Relaxed point defects in Ag2GaAlSe4 (I-4)

Each is one defect in a periodic cell, named by the atoms that it adds and removes. Nearby atoms may have rearranged, and its site needn't be the most stable one. Unless it was free, the lattice is the bulk crystal's, which may come from another functional.

Ag in place of one Se atom (Ag13Al6Ga6Se23, charge +1), relaxed in r2SCAN+rVV10:
48
Lattice="-8.9768 2.9923 -5.4428 -2.9923 8.9768 5.4428 2.9923 8.9768 -5.4428" pbc="T T T"
Ag -5.995 11.966 -10.852
Ag -5.957 8.922 -8.201
Al -3.057 11.929 -8.188
Ag -6.019 14.914 -8.191
Se -7.482 7.287 -6.807
Se -4.549 10.689 -6.817
Se -7.497 13.267 -6.781
Ga -5.958 5.977 -5.482
Ag -3.059 8.985 -5.499
Ga 0.029 11.934 -5.396
Ga -5.925 12.078 -5.336
Se -7.269 4.49 -4.096
Se -4.665 7.46 -4.072
Se 1.291 7.451 -4.071
Se -1.272 10.361 -4.115
Se -7.263 10.485 -4.099
Ag -4.245 13.544 -4.12
Se -7.281 16.393 -4.145
Al -5.993 8.973 -2.772
Ag -9.012 11.944 -2.766
Al -6.004 14.898 -2.794
Al 0.024 8.925 -2.676
Ag -3.097 5.936 -2.58
Ag -3.073 17.986 -2.627
Ag -2.744 11.73 -2.508
Se -1.487 1.698 -1.362
Se -7.503 7.67 -1.423
Se -1.534 7.68 -1.354
Se -10.495 10.271 -1.363
Se -4.556 10.293 -1.364
Se -7.474 13.615 -1.428
Se -1.586 13.733 -1.441
Se -4.57 16.219 -1.412
Se -4.574 4.179 -1.289
Ag -5.634 6.275 -0.313
Ag -0.089 12.008 -0.108
Ag -0.004 5.999 -0.009
Ga -8.979 8.976 -0.014
Ga -2.992 9.035 0.005
Ag -6.015 11.995 0.049
Ga -3.078 14.978 0.026
Se -1.71 4.51 1.377
Se -4.289 7.582 1.445
Se -7.699 10.469 1.374
Se -1.696 10.528 1.37
Se -4.347 13.484 1.424
Al -2.996 6.01 2.704
Al -3.007 11.991 2.73

Ag in place of one Se atom (Ag13Al6Ga6Se23, charge +3), relaxed in r2SCAN+rVV10:
48
Lattice="-8.9768 2.9923 -5.4428 -2.9923 8.9768 5.4428 2.9923 8.9768 -5.4428" pbc="T T T"
Ag -5.879 9.271 -7.978
Se -7.432 7.383 -6.857
Se -7.415 13.184 -6.932
Se -4.196 10.701 -6.567
Ga -6.401 11.257 -6.032
Ag -2.857 8.502 -5.629
Ag -8.873 14.891 -5.598
Ga 0.008 11.877 -5.504
Ag -8.906 20.742 -5.526
Ga -6.199 5.992 -5.35
Se -1.36 10.304 -4.283
Se -4.734 7.467 -4.12
Se 1.315 7.455 -4.078
Se -7.497 10.311 -4.143
Se -7.42 16.56 -4.106
Se -7.494 4.483 -4.049
Al -6.06 3.077 -2.785
Al -6.028 8.916 -2.778
Al -0.024 8.984 -2.828
Ag -8.997 6.168 -2.681
Ag -3.067 6.12 -2.609
Ag -2.423 11.774 -2.486
Ag -9.194 12.464 -2.442
Ag -6.557 11.704 -2.181
Al -6.363 15.691 -2.209
Se -4.161 16.247 -1.704
Se -4.352 10.233 -1.583
Se -4.442 4.201 -1.464
Se -10.344 10.273 -1.543
Se -1.453 7.73 -1.368
Se -1.332 1.717 -1.332
Se -7.405 7.645 -1.276
Se -1.401 13.745 -1.339
Se -7.329 13.879 -1.07
Ag -5.378 6.27 -0.389
Ag -0.271 5.754 -0.138
Ga -8.981 8.985 -0.036
Ga -2.893 9.02 0.045
Ga -2.984 14.928 0.007
Ag -5.483 11.502 0.389
Se -7.794 10.64 1.211
Se -1.694 10.68 1.295
Se -1.836 4.416 1.406
Se -4.283 7.67 1.443
Se -4.371 13.58 1.415
Ag -5.973 9.443 2.566
Al -3.006 6.064 2.659
Al -3.003 12.104 2.712

Ag in place of one Se atom (Ag13Al6Ga6Se23, charge -1), relaxed in r2SCAN+rVV10:
48
Lattice="-8.9768 2.9923 -5.4428 -2.9923 8.9768 5.4428 2.9923 8.9768 -5.4428" pbc="T T T"
Ag -6.053 8.634 -8.373
Ag -5.979 14.888 -8.032
Se -4.553 10.522 -7.224
Se -7.622 7.325 -6.764
Se -7.543 13.221 -6.724
Ga -6.03 5.99 -5.501
Ga -5.52 12.109 -5.54
Ag 2.915 9.037 -5.436
Ag -3.311 9.153 -5.436
Ga -0.092 12.041 -5.434
Ag -4.023 14.363 -4.924
Se -1.312 10.368 -4.155
Se -7.119 16.378 -4.167
Se -7.27 4.476 -4.092
Se -4.699 7.413 -4.06
Se -7.145 10.44 -4.146
Se 1.318 7.496 -3.99
Ag -4.8 12.639 -3.026
Al -5.936 2.927 -2.801
Al -6.044 8.891 -2.756
Ag -8.818 11.935 -2.794
Al -5.603 15.047 -2.759
Al 0.004 8.997 -2.677
Ag -3.135 5.844 -2.576
Ag -2.259 11.734 -2.228
Se -7.488 13.884 -1.564
Se -4.473 10.271 -1.482
Se -1.588 1.758 -1.397
Se -1.553 7.67 -1.4
Se -10.453 10.37 -1.408
Se -4.773 4.325 -1.176
Se -7.386 7.584 -1.239
Se -1.459 13.914 -1.248
Se -4.539 16.547 -1.211
Ag -5.972 12.15 -0.348
Ga -8.944 9.021 -0.051
Ga -3.011 8.968 0.029
Ag -0.07 11.998 -0.041
Ag -0.092 6.084 0.146
Ga -3.102 15.139 0.066
Se -4.375 7.374 1.212
Se -7.543 10.571 1.213
Se -4.368 13.502 1.341
Se -1.739 10.491 1.412
Se -1.73 4.46 1.459
Ag -5.951 8.938 2.62
Al -2.987 6.096 2.678
Al -3.067 12.015 2.712

Ag in place of one Se atom (Ag13Al6Ga6Se23, charge +2, atomic moments summing to 0.7 μB), loosely relaxed in r2SCAN+rVV10:
48
Lattice="-8.9768 2.9923 -5.4428 -2.9923 8.9768 5.4428 2.9923 8.9768 -5.4428" pbc="T T T"
Ag -5.869 9.079 -8.144
Se -7.427 13.197 -6.942
Se -7.44 7.39 -6.772
Se -4.284 10.667 -6.687
Ga -6.676 10.982 -6.184
Ag -2.877 8.619 -5.782
Ga -6.014 17.878 -5.52
Ag -8.856 9.15 -5.394
Ga -6.091 6.009 -5.344
Se -1.33 10.338 -4.352
Se -7.436 16.411 -4.255
Se 1.336 7.488 -4.144
Se -4.722 7.593 -4.134
Se -7.413 4.522 -4.037
Se -7.308 10.646 -3.813
Al 0.007 9.04 -2.871
Al -6.08 3.027 -2.777
Ag -9.1 6.149 -2.735
Al -6.037 8.967 -2.711
Ag -3.116 6.226 -2.618
Ag -9.165 12.395 -2.599
Ag -2.478 11.68 -2.516
Al -6.468 15.772 -2.23
Se -4.215 16.192 -1.753
Se -4.394 4.192 -1.563
Se -10.386 10.282 -1.499
Se -4.404 10.288 -1.461
Se -1.483 13.767 -1.497
Se -1.33 1.741 -1.379
Se -1.407 7.751 -1.401
Se -7.418 7.569 -1.314
Ag -7.112 11.249 -1.175
Se -7.381 13.893 -1.188
Ag -5.366 6.231 -0.44
Ag -0.05 11.891 -0.377
Ga -2.949 2.967 -0.087
Ag -11.874 11.872 -0.06
Ga -2.874 9.044 -0.023
Ga -2.967 14.967 -0.035
Ag -5.224 11.378 0.811
Se -1.712 4.559 1.229
Se -7.79 10.494 1.285
Se -1.697 10.705 1.28
Se -4.219 7.632 1.371
Se -4.316 13.675 1.467
Al -2.948 6.044 2.612
Ag -5.901 9.262 2.622
Al -2.952 12.155 2.729

Ag in place of one Ga atom (Ag13Al6Ga5Se24, charge -2), relaxed in r2SCAN+rVV10:
48
Lattice="-8.9768 2.9923 -5.4428 -2.9923 8.9768 5.4428 2.9923 8.9768 -5.4428" pbc="T T T"
Ag -6.008 11.985 -10.832
Ag -5.998 8.917 -8.253
Se -4.448 10.615 -7.05
Se -7.587 13.37 -6.935
Se -7.505 7.286 -6.827
Ga -5.964 5.999 -5.472
Ag -3.15 9.033 -5.513
Ag -5.984 11.965 -5.454
Ga -0.081 11.979 -5.455
Ga -5.943 17.893 -5.455
Ag -8.959 8.965 -5.376
Ag -2.93 14.902 -5.302
Se -7.223 4.473 -4.114
Se -4.714 7.493 -4.061
Se -1.415 10.471 -4.146
Se -7.222 16.399 -4.086
Se 1.249 7.531 -4.028
Se -7.369 10.381 -3.94
Se -4.573 13.492 -3.92
Al -5.942 2.888 -2.815
Ag -8.986 5.969 -2.8
Ag -3.004 6.027 -2.695
Al -6.092 8.921 -2.699
Al -0.058 9.098 -2.741
Ag -8.991 11.956 -2.658
Al -5.859 14.975 -2.724
Al 0.005 14.954 -2.687
Ag -3.031 17.963 -2.718
Ag -2.945 11.969 -2.598
Se -1.513 1.714 -1.358
Se -4.52 4.278 -1.437
Se -1.465 7.694 -1.368
Se -4.494 10.189 -1.389
Se -7.458 13.722 -1.421
Se -7.458 7.539 -1.318
Se -10.494 10.242 -1.307
Se -1.468 13.711 -1.289
Se -4.51 16.333 -1.288
Ag -5.889 12.043 -0.136
Ga -2.982 8.958 0.003
Ag -0.006 11.928 0.001
Ga -2.995 15.023 0.018
Se -7.568 10.488 1.22
Se -1.76 4.504 1.343
Se -4.262 7.491 1.426
Se -1.714 10.473 1.405
Se -4.289 13.483 1.378
Al -3.014 11.973 2.724

Ag in place of one Ga atom (Ag13Al6Ga5Se24, charge -1, atomic moments summing to 0.7 μB), relaxed in r2SCAN+rVV10:
48
Lattice="-8.9768 2.9923 -5.4428 -2.9923 8.9768 5.4428 2.9923 8.9768 -5.4428" pbc="T T T"
Ag -5.997 11.993 -10.845
Ag -5.976 8.881 -8.269
Se -4.468 10.626 -7.057
Se -7.58 13.33 -6.91
Se -7.504 7.292 -6.823
Ga -5.967 6.009 -5.464
Ag -3.13 9.067 -5.523
Ga -0.065 11.969 -5.465
Ag -8.98 8.947 -5.374
Ag -5.961 11.969 -5.422
Ag -2.945 14.937 -5.337
Se -7.23 4.483 -4.104
Se -4.7 7.511 -4.075
Se -1.389 10.47 -4.12
Se -7.207 16.385 -4.091
Se 1.281 7.512 -4.037
Se -7.399 10.399 -3.954
Se -4.576 13.528 -3.935
Al -5.935 2.91 -2.821
Ag -9.004 5.963 -2.784
Ag -3.021 6.021 -2.697
Al -6.07 8.945 -2.72
Al -0.055 9.034 -2.744
Al -5.881 14.978 -2.675
Al 0.004 14.952 -2.693
Ag -3.019 17.957 -2.725
Ag -9.014 11.956 -2.648
Ag -2.967 11.969 -2.635
Se -1.509 1.704 -1.364
Se -4.526 4.277 -1.417
Se -1.474 7.676 -1.362
Se -4.495 10.209 -1.388
Se -7.469 13.706 -1.404
Se -7.459 7.564 -1.347
Se -10.502 10.234 -1.304
Se -1.491 13.689 -1.319
Se -4.501 16.341 -1.28
Ag -5.897 12.038 -0.111
Ga -8.931 8.926 -0.015
Ga -2.975 8.97 0.003
Ag 0 11.947 -0.007
Ga -2.998 15.01 0.03
Se -7.575 10.481 1.237
Se -1.753 4.478 1.363
Se -4.257 7.488 1.41
Se -1.704 10.484 1.4
Se -4.294 13.484 1.387
Al -3.012 11.976 2.728

Ag in place of one Al atom (Ag13Al5Ga6Se24, charge -2), relaxed in r2SCAN+rVV10:
48
Lattice="-8.9768 2.9923 -5.4428 -2.9923 8.9768 5.4428 2.9923 8.9768 -5.4428" pbc="T T T"
Ag -5.97 11.957 -10.816
Ag -5.904 8.794 -8.206
Al -3.005 11.885 -8.158
Ag -6.112 15.023 -8.049
Se -7.48 7.244 -6.751
Se -4.463 10.543 -6.845
Se -7.485 13.213 -6.742
Ga -5.847 11.944 -5.462
Ga -6.134 17.968 -5.479
Ga -6.028 5.844 -5.378
Ag -8.94 9.021 -5.439
Ag -2.993 9.001 -5.275
Se -7.35 16.411 -4.266
Se -4.55 13.407 -4.212
Se -7.254 10.507 -4.082
Se 1.39 7.44 -3.959
Se -4.757 7.462 -4.046
Se -1.19 10.488 -4.027
Se -7.368 4.472 -3.9
Ag -2.973 5.998 -2.783
Ag -3.059 11.87 -2.809
Al -6.02 8.986 -2.729
Al 0.071 8.961 -2.707
Ag -8.974 12.036 -2.741
Ag -5.922 14.948 -2.65
Se -10.54 10.343 -1.472
Se -1.609 13.723 -1.49
Se -1.419 1.703 -1.376
Se -4.443 4.228 -1.444
Se -7.516 7.744 -1.379
Se -1.49 7.695 -1.399
Se -4.534 10.281 -1.355
Se -7.566 13.556 -1.226
Se -4.412 16.439 -1.214
Ag -0.105 12.051 -0.161
Ag -5.976 5.968 -0.147
Ga -2.95 2.988 -0.027
Ga -2.994 9.002 -0.028
Ga -2.967 15.087 -0.005
Ag -6.011 11.96 0.119
Se -1.706 4.544 1.343
Se -4.319 7.481 1.28
Se -1.69 10.515 1.319
Se -4.225 13.479 1.348
Se -7.732 10.398 1.374
Al -3.054 6.013 2.681
Al -2.954 12.001 2.708
Ag -5.926 8.974 2.76

Ag in place of one Al atom (Ag13Al5Ga6Se24, charge -1, atomic moments summing to 0.8 μB), relaxed in r2SCAN+rVV10:
48
Lattice="-8.9768 2.9923 -5.4428 -2.9923 8.9768 5.4428 2.9923 8.9768 -5.4428" pbc="T T T"
Ag -5.975 11.963 -10.828
Ag -5.884 8.814 -8.201
Al -3.013 11.897 -8.153
Ag -6.101 15.02 -8.072
Se -7.462 7.25 -6.763
Se -4.468 10.562 -6.816
Se -7.488 13.23 -6.755
Ga -6.081 17.959 -5.485
Ga -6.032 5.86 -5.362
Ag -8.932 9.016 -5.448
Ga -5.895 11.942 -5.447
Ag -2.973 8.973 -5.309
Se -7.364 16.392 -4.284
Se -4.571 13.438 -4.212
Se -4.741 7.466 -4.05
Se -7.273 10.508 -4.059
Se 1.394 7.445 -3.959
Se -1.214 10.48 -4.045
Se -7.37 4.469 -3.912
Ag -2.972 5.991 -2.78
Ag -3.042 11.915 -2.798
Al -6.005 8.991 -2.731
Al 0.057 8.962 -2.704
Ag -9.011 12.022 -2.709
Ag -5.961 14.966 -2.666
Se -1.593 13.727 -1.462
Se -1.422 1.705 -1.372
Se -4.446 4.233 -1.443
Se -7.496 7.724 -1.385
Se -1.49 7.687 -1.398
Se -10.537 10.313 -1.435
Se -4.52 10.297 -1.363
Se -7.584 13.563 -1.239
Se -4.388 16.41 -1.247
Ag -0.129 12.024 -0.169
Ag -5.953 5.967 -0.14
Ga -2.953 2.99 -0.03
Ga -2.989 8.997 -0.031
Ga -2.974 15.07 0.034
Ag -6.027 11.962 0.091
Se -1.7 4.538 1.336
Se -4.313 7.488 1.294
Se -1.687 10.504 1.332
Se -4.239 13.461 1.349
Se -7.727 10.407 1.38
Al -3.037 6.008 2.672
Al -2.953 11.998 2.717
Ag -5.922 8.992 2.754

Ga in place of one Se atom (Ag12Al6Ga7Se23, charge +1), relaxed in r2SCAN+rVV10:
48
Lattice="-8.9768 2.9923 -5.4428 -2.9923 8.9768 5.4428 2.9923 8.9768 -5.4428" pbc="T T T"
Ag -6.05 8.638 -8.386
Al -3.022 11.863 -8.236
Ag -6.066 14.838 -8.132
Se -4.556 10.457 -7.102
Se -7.533 7.271 -6.76
Se -7.506 13.206 -6.696
Ga -5.968 5.967 -5.463
Ga -5.753 11.853 -5.547
Ag -8.978 3.016 -5.428
Ga 0.021 11.944 -5.382
Ag -3.185 9.177 -5.317
Se -7.147 16.334 -4.2
Se -7.258 4.476 -4.071
Se -7.21 10.444 -4.14
Ga -4.606 13.48 -4.08
Se -4.656 7.419 -4.043
Se 1.352 7.483 -4.017
Se -1.272 10.434 -4.025
Al -5.994 8.929 -2.779
Ag -8.918 11.945 -2.816
Al 0.034 8.942 -2.651
Ag -3.032 17.962 -2.71
Ag -3.089 5.853 -2.579
Ag -2.881 11.927 -2.591
Al -5.821 15.165 -2.57
Se -7.45 13.748 -1.506
Se -1.515 1.701 -1.369
Se -7.491 7.626 -1.404
Se -1.554 7.666 -1.389
Se -10.456 10.314 -1.391
Se -4.549 10.312 -1.416
Se -1.571 13.783 -1.403
Se -4.626 4.166 -1.261
Se -4.509 16.493 -1.145
Ag -5.87 6.075 -0.092
Ag -0.098 12.042 -0.073
Ag -5.996 12.106 -0.087
Ag -0.042 6.032 0.023
Ga -8.946 9.008 -0.041
Ga -2.986 9.045 -0.03
Ga -3.039 15.055 0.088
Se -7.602 10.503 1.285
Se -1.693 4.495 1.406
Se -4.283 7.547 1.386
Se -1.698 10.512 1.378
Se -4.32 13.485 1.402
Al -2.972 6.034 2.701
Al -3.017 11.979 2.737

Ga in place of one Se atom (Ag12Al6Ga7Se23, charge +3), relaxed in r2SCAN+rVV10:
48
Lattice="-8.9768 2.9923 -5.4428 -2.9923 8.9768 5.4428 2.9923 8.9768 -5.4428" pbc="T T T"
Ag -5.809 8.733 -8.186
Al -3.107 11.963 -8.222
Ag -6.074 15.073 -8.135
Se -7.533 13.219 -6.904
Se -4.41 10.56 -6.754
Se -7.502 7.337 -6.749
Ga -6.384 11.451 -5.869
Ag -2.94 8.552 -5.659
Ga -6.118 5.932 -5.364
Ag -9.017 8.994 -5.367
Ga 0.032 11.879 -5.422
Ag -8.998 20.795 -5.37
Se -1.359 10.269 -4.252
Ga -3.482 13.487 -4.264
Se -7.222 16.289 -4.287
Se -4.727 7.47 -4.083
Se -7.443 4.484 -4.002
Se 1.32 7.352 -3.984
Se -7.374 10.56 -3.963
Al -0.066 8.881 -2.775
Al -5.976 9.013 -2.765
Ag -9.102 12.161 -2.669
Ag -2.656 11.705 -2.569
Ag -3.149 6.048 -2.528
Al -6.485 15.629 -2.168
Se -4.26 16.152 -1.641
Se -7.458 7.703 -1.4
Se -10.447 10.296 -1.403
Se -4.523 10.343 -1.394
Se -1.535 13.709 -1.405
Se -1.389 1.691 -1.281
Se -4.554 4.153 -1.336
Se -1.533 7.692 -1.309
Se -7.503 13.72 -1.282
Ag -5.494 6.364 -0.403
Ag -0.121 11.896 -0.128
Ga -8.955 9.023 -0.025
Ga -3.002 9.063 0.01
Ag -5.939 11.998 0.051
Ga -3.046 14.91 0.092
Se -7.731 10.549 1.334
Se -1.79 4.498 1.376
Se -1.761 10.594 1.38
Se -4.297 7.618 1.471
Se -4.416 13.536 1.481
Al -2.993 6.039 2.722
Ag -5.98 9.271 2.712
Al -3.036 12.062 2.768

Ga in place of one Se atom (Ag12Al6Ga7Se23, charge -1), relaxed in r2SCAN+rVV10:
48
Lattice="-8.9768 2.9923 -5.4428 -2.9923 8.9768 5.4428 2.9923 8.9768 -5.4428" pbc="T T T"
Ag -6.106 8.921 -8.161
Al -3.008 11.904 -8.17
Ag -6.011 15.065 -7.954
Se -4.559 10.632 -6.907
Se -7.57 7.259 -6.779
Se -7.501 13.201 -6.79
Ag -8.923 15.01 -5.517
Ga -6.103 5.955 -5.356
Ag -3.192 9.088 -5.355
Ga -5.958 17.906 -5.442
Ga -5.929 11.957 -5.309
Ag -2.693 14.414 -5.023
Se -1.229 10.403 -4.167
Se 1.31 7.497 -4.099
Se -7.362 10.344 -4.063
Se -7.323 16.508 -4.051
Se -4.782 7.47 -4.023
Se -7.368 4.484 -3.943
Ga -4.778 13.544 -3.934
Ag -2.74 12.276 -3.212
Ag -2.952 6.041 -2.809
Ag -8.942 12.014 -2.763
Al 0.034 8.983 -2.738
Ag -3.055 17.906 -2.747
Al -6.057 8.95 -2.647
Al -6.057 15.065 -2.59
Se -4.394 10.39 -1.621
Se -4.368 4.218 -1.518
Se -1.424 1.614 -1.433
Se -1.498 7.708 -1.413
Se -10.41 10.244 -1.426
Se -1.474 13.742 -1.355
Se -7.575 13.723 -1.294
Se -4.58 16.402 -1.225
Se -7.312 7.558 -1.122
Ag -5.932 11.944 -0.156
Ga -2.922 2.931 -0.08
Ga -2.998 9.081 -0.106
Ag -0.12 5.961 0.012
Ag -11.866 11.924 -0.008
Ga -3.027 15.022 -0.018
Se -4.269 7.535 1.287
Se -7.661 10.509 1.295
Se -1.664 10.517 1.305
Se -4.288 13.442 1.313
Se -1.728 4.442 1.403
Al -3.002 6.033 2.679
Al -2.988 11.957 2.67

Ga in place of one Se atom (Ag12Al6Ga7Se23, charge -3), loosely relaxed in r2SCAN+rVV10:
48
Lattice="-8.9768 2.9923 -5.4428 -2.9923 8.9768 5.4428 2.9923 8.9768 -5.4428" pbc="T T T"
Ag -6.162 8.958 -8.087
Ag -6.074 14.92 -7.973
Se -4.474 10.622 -6.946
Se -7.7 7.293 -6.798
Se -7.5 13.129 -6.697
Ga -6.142 5.957 -5.466
Ga -0.086 11.927 -5.466
Ag -3.202 8.985 -5.349
Ga -5.628 12.108 -5.247
Ag -8.788 14.808 -5.173
Ag -3.659 14.553 -4.728
Se -7.262 10.283 -4.164
Se 1.276 7.53 -4.07
Se -1.309 10.374 -4.083
Se -7.376 4.457 -4.001
Se -4.809 7.393 -4.021
Se -7.261 16.66 -4.02
Ag -2.353 12.574 -3.141
Ga -4.803 12.845 -3.11
Al -5.732 15.083 -2.984
Al -5.951 2.925 -2.793
Ag -8.648 11.977 -2.755
Ag -3.105 5.853 -2.703
Al -6.073 8.898 -2.665
Al -0.009 8.967 -2.658
Al -0.038 14.96 -2.661
Se -4.404 10.126 -1.458
Se -10.415 10.366 -1.506
Se -7.567 13.973 -1.499
Se -1.557 1.691 -1.439
Se -1.532 7.597 -1.415
Se -4.648 4.283 -1.284
Se -4.525 16.419 -1.285
Se -7.466 7.582 -1.224
Se -1.274 13.737 -1.032
Ag -5.806 12.206 -0.649
Ga -8.972 9.057 -0.053
Ga -3.069 8.84 0.029
Ga -3.043 15.038 -0.018
Ag -0.17 5.963 0.128
Se -7.558 10.654 1.131
Se -4.395 7.27 1.315
Se -4.357 13.45 1.276
Se -1.752 10.381 1.414
Se -1.785 4.398 1.454
Ag -6.049 8.967 2.572
Al -3.057 11.957 2.633
Ag -2.992 8.969 5.382

Ga in place of one Se atom (Ag12Al6Ga7Se23, charge +2, atomic moments summing to 0.6 μB), loosely relaxed in r2SCAN+rVV10:
48
Lattice="-8.9768 2.9923 -5.4428 -2.9923 8.9768 5.4428 2.9923 8.9768 -5.4428" pbc="T T T"
Ag -5.872 8.533 -8.283
Al -3.104 11.854 -8.248
Ag -6.157 15.059 -8.103
Se -4.533 10.459 -6.952
Se -7.517 13.223 -6.814
Se -7.538 7.307 -6.708
Ag -2.97 8.708 -5.712
Ga -5.904 11.927 -5.526
Ag -8.991 9.059 -5.369
Ga 0.006 11.89 -5.383
Ag -8.981 20.818 -5.354
Ga -6.122 5.926 -5.316
Ga -3.809 13.171 -4.518
Se -7.13 16.224 -4.325
Se -1.327 10.26 -4.181
Se -4.698 7.473 -4.078
Se -7.249 10.554 -4.063
Se 1.344 7.351 -3.953
Se -7.429 4.477 -3.946
Al -5.965 9.029 -2.766
Ag -8.978 12.057 -2.767
Al 0.002 8.877 -2.686
Ag -2.648 11.841 -2.615
Ag -3.166 5.993 -2.526
Al -6.55 15.749 -2.099
Se -4.294 16.162 -1.586
Se -7.447 7.684 -1.428
Se -10.449 10.313 -1.419
Se -4.478 10.365 -1.425
Se -1.434 1.68 -1.27
Se -4.614 4.108 -1.328
Se -1.556 7.682 -1.317
Se -7.539 13.769 -1.314
Se -1.525 13.754 -1.342
Ag -5.606 6.245 -0.287
Ga -8.949 9.013 -0.067
Ag -0.144 11.905 -0.134
Ag -5.924 12.068 -0.056
Ga -3.001 9.072 0.014
Ga -3.057 14.949 0.133
Se -7.678 10.556 1.244
Se -1.796 4.544 1.355
Se -4.321 7.631 1.45
Se -1.739 10.561 1.416
Se -4.406 13.513 1.495
Al -3.025 6.059 2.72
Ag -6.035 9.24 2.727
Al -3.041 12.021 2.788

Ga in place of one Se atom (Ag12Al6Ga7Se23, charge -2, atomic moments summing to 0.5 μB), relaxed in r2SCAN+rVV10:
48
Lattice="-8.9768 2.9923 -5.4428 -2.9923 8.9768 5.4428 2.9923 8.9768 -5.4428" pbc="T T T"
Al -2.994 11.901 -8.186
Ag -6.158 8.956 -8.133
Ag -5.999 15.061 -7.928
Se -4.538 10.635 -6.924
Se -7.604 7.269 -6.771
Se -7.501 13.179 -6.831
Ga -5.962 17.912 -5.453
Ga -6.114 5.972 -5.359
Ag -3.196 9.053 -5.38
Ag -8.826 14.951 -5.444
Ga -5.852 12.033 -5.322
Ag -2.685 14.357 -5.016
Se -1.258 10.401 -4.176
Se 1.292 7.498 -4.128
Se -7.352 10.387 -4.125
Se -4.814 7.501 -4.019
Se -7.332 16.573 -4.01
Se -7.369 4.48 -3.947
Ga -4.722 13.514 -3.885
Ag -2.787 12.202 -3.09
Ag -2.98 6.068 -2.822
Al 0.01 8.98 -2.762
Ag -8.89 12.025 -2.76
Ag -3.059 17.91 -2.753
Al -6.086 9.018 -2.665
Al -6.014 15.053 -2.664
Se -4.389 10.377 -1.583
Se -4.362 4.217 -1.528
Se -1.431 1.623 -1.434
Se -1.503 7.704 -1.417
Se -10.406 10.254 -1.444
Se -1.421 13.686 -1.296
Se -7.576 13.785 -1.313
Se -7.316 7.606 -1.157
Se -4.567 16.384 -1.237
Ag -5.945 11.99 -0.217
Ga -2.941 2.927 -0.068
Ga -3.041 9.035 -0.073
Ag -0.137 5.977 0.037
Ag -11.867 11.924 -0.023
Ga -3.019 14.987 -0.049
Se -4.294 7.471 1.322
Se -7.645 10.523 1.268
Se -1.672 10.502 1.314
Se -4.3 13.448 1.314
Se -1.73 4.427 1.41
Al -3.013 5.998 2.708
Al -2.99 11.957 2.657

Ga in place of one Ag atom (Ag11Al6Ga7Se24, charge +2), relaxed in r2SCAN+rVV10:
48
Lattice="-8.9768 2.9923 -5.4428 -2.9923 8.9768 5.4428 2.9923 8.9768 -5.4428" pbc="T T T"
Ag -6.018 8.983 -8.159
Al -3.016 11.87 -8.121
Se -7.516 7.292 -6.822
Se -4.503 10.621 -6.762
Se -7.454 13.291 -6.812
Ga -5.998 5.98 -5.531
Ag -3.058 8.886 -5.369
Ag -8.981 9.009 -5.43
Ga -5.994 11.971 -5.418
Ga -0.038 11.972 -5.377
Ag -8.946 14.964 -5.427
Ga -5.976 17.957 -5.358
Se 1.413 7.594 -4.161
Se -7.386 4.364 -4.142
Se -1.326 10.44 -4.084
Se -7.309 10.478 -4.062
Se -4.679 13.49 -4.091
Se -4.784 7.401 -4.023
Se -7.301 16.467 -4.039
Ag -8.976 5.993 -2.747
Ag -3.002 5.983 -2.726
Al -6.025 8.985 -2.721
Al 0.025 9.048 -2.709
Ag -8.969 11.976 -2.692
Ag -3.022 11.97 -2.734
Al -5.974 14.959 -2.728
Ag -2.987 17.943 -2.714
Se -4.48 4.246 -1.41
Se -7.553 7.714 -1.385
Se -1.449 7.667 -1.442
Se -4.502 10.267 -1.392
Se -7.452 13.646 -1.363
Se -1.465 13.638 -1.397
Se -4.496 16.271 -1.355
Se -1.384 1.603 -1.306
Se -10.59 10.378 -1.305
Ag -5.996 5.985 -0.051
Ga -2.968 8.967 -0.076
Ga -2.97 14.938 -0.083
Ag -5.898 12.006 0.024
Se -4.31 7.496 1.302
Se -1.656 10.439 1.326
Se -1.696 4.524 1.372
Se -7.641 10.506 1.368
Se -4.219 13.495 1.409
Al -3.069 6.007 2.665
Al -2.906 11.938 2.659
Ga -2.988 8.98 5.431

Al in place of one Se atom (Ag12Al7Ga6Se23, charge +3), loosely relaxed in r2SCAN+rVV10:
48
Lattice="-8.9768 2.9923 -5.4428 -2.9923 8.9768 5.4428 2.9923 8.9768 -5.4428" pbc="T T T"
Ag -6.015 11.93 -10.765
Al -3.107 11.817 -8.397
Ag -6.165 14.937 -8.079
Se -4.584 10.461 -7.044
Se -7.531 7.368 -6.72
Se -7.545 13.296 -6.624
Ga -6.062 6.006 -5.383
Ag -2.987 9.128 -5.426
Ga -5.951 12.019 -5.326
Al -3.433 11.859 -5.158
Se -7.009 16.214 -4.359
Se -4.666 7.505 -4.07
Se -7.361 4.533 -3.999
Se -1.216 10.428 -3.996
Se -7.293 10.526 -4.049
Se 1.35 7.417 -3.915
Ag -8.934 17.347 -3.072
Al -5.987 9.02 -2.77
Ag -9.075 11.968 -2.767
Ag -2.897 11.917 -2.606
Ag -3.179 6.016 -2.524
Al 0.061 8.857 -2.511
Al -6.326 15.49 -2.262
Se -7.474 7.664 -1.509
Se -4.549 10.361 -1.384
Se -7.559 13.721 -1.385
Se -1.683 13.818 -1.406
Se -1.467 1.673 -1.319
Se -1.596 7.709 -1.278
Se -10.522 10.3 -1.343
Se -4.43 16.4 -1.304
Se -4.769 3.969 -1.182
Ag -5.426 6.386 -0.567
Ga -8.882 9.037 -0.135
Ag -5.902 12.172 -0.061
Ga -3.019 9.126 0.05
Ag -0.228 12.197 0.009
Ga -2.854 2.962 0.086
Ag -0.062 6.074 0.07
Ga -3.094 15.013 0.194
Se -7.598 10.546 1.201
Se -1.746 4.565 1.428
Se -4.328 7.612 1.405
Se -1.721 10.602 1.42
Se -4.417 13.539 1.556
Al -3.067 6.074 2.734
Ag -6.031 9.132 2.692
Al -3.022 12.037 2.811
